Relaxed surfaces of Ru5Al8 (I4/mmm)

Miller indices refer to the conventional cell with roughly a = 3.1 Å, c = 37.0 Å. A slab's termination, or an adsorbate's site, needn't be the most stable one. Unless it was free, the lattice is the bulk crystal's, which may come from another functional.

A (110) slab (32 Al and 20 Ru atoms), relaxed in r2SCAN:
52
Lattice="4.364 0 0 -2.182 18.5185 0 0 0 20.966" pbc="T T F"
Al 2.182 1.371 7.129
Al 0 17.148 7.129
Ru 0 0 7.243
Al 0 2.881 7.168
Al 0 8.512 7.156
Al 2.182 10.007 7.156
Al 2.182 15.638 7.168
Ru 2.182 4.189 7.258
Al 0 5.692 7.348
Ru 2.182 7.181 7.265
Ru 0 11.338 7.265
Al 2.182 12.826 7.348
Ru 0 14.329 7.258
Ru 2.182 0 9.383
Al 0 1.336 9.396
Al 2.182 2.901 9.36
Ru 0 4.137 9.423
Al 2.182 5.688 9.398
Ru 0 7.228 9.419
Al 2.182 8.471 9.38
Al 0 10.048 9.38
Ru 2.182 11.291 9.419
Al 0 12.831 9.398
Ru 2.182 14.382 9.423
Al 0 15.618 9.36
Al 2.182 17.183 9.396
Ru 2.182 4.137 11.543
Ru 2.182 7.228 11.547
Ru 0 11.291 11.547
Ru 0 14.382 11.543
Ru 0 0 11.583
Al 2.182 1.336 11.57
Al 0 2.901 11.606
Al 0 5.688 11.568
Al 0 8.471 11.586
Al 2.182 10.048 11.586
Al 2.182 12.831 11.568
Al 2.182 15.618 11.606
Al 0 17.183 11.57
Al 2.182 5.692 13.618
Al 0 12.826 13.618
Ru 2.182 0 13.723
Ru 0 4.189 13.708
Ru 0 7.181 13.701
Ru 2.182 11.338 13.701
Ru 2.182 14.329 13.708
Al 0 1.371 13.837
Al 2.182 2.881 13.798
Al 2.182 8.512 13.81
Al 0 10.007 13.81
Al 0 15.638 13.798
Al 2.182 17.148 13.837

A (110) slab with F added as an adsorbate (64 Al, 1 F and 40 Ru atoms), relaxed in r2SCAN with the first 52 atoms held:
105
Lattice="8.7281 0 0 -2.182 18.5185 0 0 0 20.966" pbc="T T F"
Al 2.182 1.371 5.879
Al 6.546 1.371 5.879
Al 0 2.881 5.918
Al 4.364 2.881 5.918
Al 0 8.512 5.906
Al 4.364 8.512 5.906
Al 2.182 10.007 5.906
Al 6.546 10.007 5.906
Al 2.182 15.638 5.918
Al 6.546 15.638 5.918
Al 0 17.148 5.879
Al 4.364 17.148 5.879
Ru 0 0 5.993
Ru 4.364 0 5.993
Ru 2.182 4.189 6.008
Ru 6.546 4.189 6.008
Ru 2.182 7.181 6.015
Ru 6.546 7.181 6.015
Ru 0 11.338 6.015
Ru 4.364 11.338 6.015
Ru 0 14.329 6.008
Ru 4.364 14.329 6.008
Al 0 5.692 6.098
Al 4.364 5.692 6.098
Al 2.182 12.826 6.098
Al 6.546 12.826 6.098
Ru 2.182 0 8.133
Ru 6.546 0 8.133
Al 0 1.336 8.146
Al 4.364 1.336 8.146
Al 2.182 2.901 8.11
Al 6.546 2.901 8.11
Al 2.182 5.688 8.148
Al 6.546 5.688 8.148
Al 2.182 8.471 8.13
Al 6.546 8.471 8.13
Al 0 10.048 8.13
Al 4.364 10.048 8.13
Al 0 12.831 8.148
Al 4.364 12.831 8.148
Al 0 15.618 8.11
Al 4.364 15.618 8.11
Al 2.182 17.183 8.146
Al 6.546 17.183 8.146
Ru 0 4.137 8.173
Ru 4.364 4.137 8.173
Ru 0 7.228 8.169
Ru 4.364 7.228 8.169
Ru 2.182 11.291 8.169
Ru 6.546 11.291 8.169
Ru 2.182 14.382 8.173
Ru 6.546 14.382 8.173
Ru 0 0.001 10.334
Al 2.181 1.33 10.316
Al 6.543 1.331 10.307
Al 4.36 2.898 10.338
Ru 6.551 4.125 10.285
Ru 2.175 4.151 10.326
Al -0.014 5.687 10.308
Al 4.378 5.689 10.321
Ru 2.174 7.211 10.333
Ru 6.553 7.239 10.289
Al 0.002 8.47 10.349
Al 4.36 8.474 10.322
Al 2.182 10.055 10.334
Al 6.541 10.053 10.324
Ru 0 11.289 10.299
Ru 4.363 11.3 10.291
Al 2.181 12.833 10.315
Al 6.548 12.832 10.318
Ru 0 14.382 10.293
Ru 4.366 14.384 10.293
Al -0.002 17.18 10.32
Al 4.367 17.181 10.319
Ru 2.183 18.511 10.328
Al 0.001 2.901 10.366
Al 2.183 15.616 10.354
Al 6.547 15.616 10.353
Al 6.473 5.688 12.341
Ru 4.391 7.246 12.448
Ru 2.183 11.339 12.449
Ru 6.556 11.325 12.446
Al 0 12.832 12.371
Al 4.373 12.826 12.371
Ru 2.181 -0.001 12.47
Ru 6.549 0.008 12.468
Al 2.174 2.856 12.536
Al 6.576 2.86 12.53
Ru 4.385 4.124 12.455
Ru -0.063 4.22 12.455
Al 2.39 5.692 12.457
Ru -0.062 7.15 12.452
Al 2.181 8.537 12.547
Al 6.576 8.533 12.54
Al 4.37 10.009 12.54
Ru 2.185 14.325 12.455
Ru 6.545 14.337 12.46
Al 0.009 15.634 12.55
Al 4.361 15.635 12.547
Al 0.008 1.355 12.599
Al 4.366 1.372 12.567
Al 0.011 10.023 12.572
Al 2.185 17.147 12.583
Al 6.552 17.139 12.584
F 1.21 5.713 13.808

A (110) slab with F added as an adsorbate (64 Al, 1 F and 40 Ru atoms), relaxed in r2SCAN with the first 52 atoms held:
105
Lattice="8.7281 0 0 -2.182 18.5185 0 0 0 20.966" pbc="T T F"
Al 2.182 1.371 5.879
Al 6.546 1.371 5.879
Al 0 2.881 5.918
Al 4.364 2.881 5.918
Al 0 8.512 5.906
Al 4.364 8.512 5.906
Al 2.182 10.007 5.906
Al 6.546 10.007 5.906
Al 2.182 15.638 5.918
Al 6.546 15.638 5.918
Al 0 17.148 5.879
Al 4.364 17.148 5.879
Ru 0 0 5.993
Ru 4.364 0 5.993
Ru 2.182 4.189 6.008
Ru 6.546 4.189 6.008
Ru 2.182 7.181 6.015
Ru 6.546 7.181 6.015
Ru 0 11.338 6.015
Ru 4.364 11.338 6.015
Ru 0 14.329 6.008
Ru 4.364 14.329 6.008
Al 0 5.692 6.098
Al 4.364 5.692 6.098
Al 2.182 12.826 6.098
Al 6.546 12.826 6.098
Ru 2.182 0 8.133
Ru 6.546 0 8.133
Al 0 1.336 8.146
Al 4.364 1.336 8.146
Al 2.182 2.901 8.11
Al 6.546 2.901 8.11
Al 2.182 5.688 8.148
Al 6.546 5.688 8.148
Al 2.182 8.471 8.13
Al 6.546 8.471 8.13
Al 0 10.048 8.13
Al 4.364 10.048 8.13
Al 0 12.831 8.148
Al 4.364 12.831 8.148
Al 0 15.618 8.11
Al 4.364 15.618 8.11
Al 2.182 17.183 8.146
Al 6.546 17.183 8.146
Ru 0 4.137 8.173
Ru 4.364 4.137 8.173
Ru 0 7.228 8.169
Ru 4.364 7.228 8.169
Ru 2.182 11.291 8.169
Ru 6.546 11.291 8.169
Ru 2.182 14.382 8.173
Ru 6.546 14.382 8.173
Ru 0.012 0.007 10.331
Al 2.185 1.342 10.324
Al 6.543 1.335 10.319
Al -0.002 2.904 10.345
Al 4.362 2.924 10.336
Ru 2.179 4.139 10.292
Ru 6.549 4.142 10.289
Al 0 5.69 10.315
Al 4.363 5.693 10.314
Ru 2.182 7.229 10.297
Ru 6.546 7.23 10.297
Al 0 8.47 10.338
Al 4.364 8.472 10.336
Al 2.181 10.048 10.337
Al 6.546 10.044 10.335
Ru -0.001 11.285 10.295
Ru 4.363 11.286 10.296
Al 2.184 12.833 10.317
Al 6.539 12.822 10.308
Ru 0 14.362 10.276
Ru 4.359 14.385 10.294
Al -0.011 17.19 10.334
Al 4.372 17.182 10.327
Al 2.173 15.64 10.382
Al 6.549 15.603 10.351
Ru 2.175 18.5 10.363
Al 2.186 5.693 12.374
Al 6.548 5.691 12.372
Ru -0.004 7.18 12.449
Ru 4.362 7.181 12.447
Ru 2.178 11.334 12.449
Ru 6.538 11.33 12.449
Al 0 12.805 12.371
Al 4.349 12.821 12.37
Ru 6.536 14.297 12.447
Ru 2.137 0.016 12.494
Ru 6.552 0.014 12.462
Al 4.392 1.422 12.52
Al 6.562 2.896 12.545
Ru 0.006 4.188 12.452
Ru 4.367 4.189 12.454
Ru 2.161 14.334 12.467
Al -0.025 15.562 12.505
Al 0.01 1.377 12.568
Al 2.186 2.898 12.559
Al 2.18 8.509 12.558
Al 6.544 8.51 12.557
Al -0.003 10.003 12.56
Al 4.359 10.004 12.561
Al 4.371 15.614 12.554
Al 6.539 17.14 12.567
Al 2.223 17.116 12.764
F 1.343 17.776 14.155

A (110) slab with F added as an adsorbate (64 Al, 1 F and 40 Ru atoms), relaxed in r2SCAN with the first 52 atoms held:
105
Lattice="8.7281 0 0 -2.182 18.5185 0 0 0 20.966" pbc="T T F"
Al 2.182 1.371 5.879
Al 6.546 1.371 5.879
Al 0 2.881 5.918
Al 4.364 2.881 5.918
Al 0 8.512 5.906
Al 4.364 8.512 5.906
Al 2.182 10.007 5.906
Al 6.546 10.007 5.906
Al 2.182 15.638 5.918
Al 6.546 15.638 5.918
Al 0 17.148 5.879
Al 4.364 17.148 5.879
Ru 0 0 5.993
Ru 4.364 0 5.993
Ru 2.182 4.189 6.008
Ru 6.546 4.189 6.008
Ru 2.182 7.181 6.015
Ru 6.546 7.181 6.015
Ru 0 11.338 6.015
Ru 4.364 11.338 6.015
Ru 0 14.329 6.008
Ru 4.364 14.329 6.008
Al 0 5.692 6.098
Al 4.364 5.692 6.098
Al 2.182 12.826 6.098
Al 6.546 12.826 6.098
Ru 2.182 0 8.133
Ru 6.546 0 8.133
Al 0 1.336 8.146
Al 4.364 1.336 8.146
Al 2.182 2.901 8.11
Al 6.546 2.901 8.11
Al 2.182 5.688 8.148
Al 6.546 5.688 8.148
Al 2.182 8.471 8.13
Al 6.546 8.471 8.13
Al 0 10.048 8.13
Al 4.364 10.048 8.13
Al 0 12.831 8.148
Al 4.364 12.831 8.148
Al 0 15.618 8.11
Al 4.364 15.618 8.11
Al 2.182 17.183 8.146
Al 6.546 17.183 8.146
Ru 0 4.137 8.173
Ru 4.364 4.137 8.173
Ru 0 7.228 8.169
Ru 4.364 7.228 8.169
Ru 2.182 11.291 8.169
Ru 6.546 11.291 8.169
Ru 2.182 14.382 8.173
Ru 6.546 14.382 8.173
Ru 0.001 0 10.333
Al 2.183 1.336 10.32
Al 6.547 1.333 10.318
Ru 2.184 4.133 10.292
Ru 6.546 4.128 10.292
Al -0.007 5.689 10.313
Al 4.367 5.69 10.307
Ru 2.176 7.232 10.347
Ru 6.544 7.232 10.292
Al -0.012 8.478 10.329
Al 4.367 8.477 10.331
Al 2.178 10.046 10.341
Al 6.543 10.057 10.331
Ru -0.002 11.295 10.294
Ru 4.363 11.293 10.296
Al 2.182 12.826 10.321
Al 6.545 12.836 10.309
Ru -0.002 14.382 10.293
Ru 4.366 14.383 10.293
Al -0.001 17.181 10.323
Al 4.365 17.181 10.323
Ru 2.182 18.516 10.333
Al 0.003 2.898 10.354
Al 4.362 2.898 10.356
Al 2.182 15.613 10.356
Al 6.547 15.616 10.355
Al 6.561 5.678 12.341
Al 2.188 5.678 12.392
Ru -0.076 7.186 12.423
Ru 4.451 7.175 12.423
Ru 6.548 11.361 12.438
Al 0.015 12.83 12.372
Al 4.351 12.828 12.371
Ru 2.181 0.005 12.474
Ru 6.547 0.002 12.472
Al 6.544 2.868 12.539
Ru 0.013 4.188 12.452
Ru 4.353 4.199 12.452
Ru 2.182 11.305 12.472
Ru 2.183 14.32 12.455
Ru 6.545 14.328 12.458
Al 0.002 15.629 12.549
Al 4.363 15.633 12.549
Al 0.001 1.372 12.586
Al 4.365 1.367 12.589
Al 2.187 2.871 12.552
Al 2.195 8.528 12.597
Al 6.551 8.54 12.56
Al -0.009 10.028 12.55
Al 4.382 10.021 12.556
Al 2.182 17.143 12.582
Al 6.548 17.145 12.578
F 1.997 7.118 13.838
